Relaxed surfaces of FeIr2 (P-3m1)

Miller indices refer to the conventional cell with roughly a = 2.7 Å, c = 6.5 Å. A slab's termination, or an adsorbate's site, needn't be the most stable one. Unless it was free, the lattice is the bulk crystal's, which may come from another functional.

A (0001) slab (2 Fe and 4 Ir atoms), relaxed in r2SCAN:
6
Lattice="2.7012 0 0 -1.3506 2.3393 0 0 0 24.9612" pbc="T T F"
Ir 1.351 0.78 7.203
Fe 0 0 9.23
Ir 0 1.56 11.334
Ir 1.351 0.78 13.627
Fe 0 0 15.732
Ir 0 1.56 17.758

A (01-11) slab (10 Fe and 20 Ir atoms), relaxed in r2SCAN:
30
Lattice="2.7012 0 0 0 13.7651 0 0 0 23.1701" pbc="T T F"
Fe 1.351 6.875 7.106
Fe 0 13.758 7.106
Ir 1.351 2.271 7.249
Ir 0 4.634 7.249
Ir 0 9.154 7.249
Ir 1.351 11.516 7.249
Fe 1.351 0.757 9.33
Fe 0 7.64 9.33
Ir 0 2.954 9.425
Ir 1.351 5.459 9.361
Ir 1.351 9.837 9.425
Ir 0 12.341 9.361
Fe 0 1.59 11.585
Ir 1.351 3.812 11.597
Ir 0 6.251 11.573
Fe 1.351 8.473 11.585
Ir 0 10.695 11.597
Ir 1.351 13.133 11.573
Ir 0 0.226 13.746
Ir 1.351 7.109 13.746
Fe 1.351 2.424 13.84
Ir 0 4.604 13.809
Fe 0 9.306 13.84
Ir 1.351 11.487 13.809
Ir 1.351 0.909 15.921
Ir 1.351 5.429 15.922
Ir 0 7.792 15.921
Ir 0 12.312 15.922
Fe 0 3.188 16.064
Fe 1.351 10.071 16.064
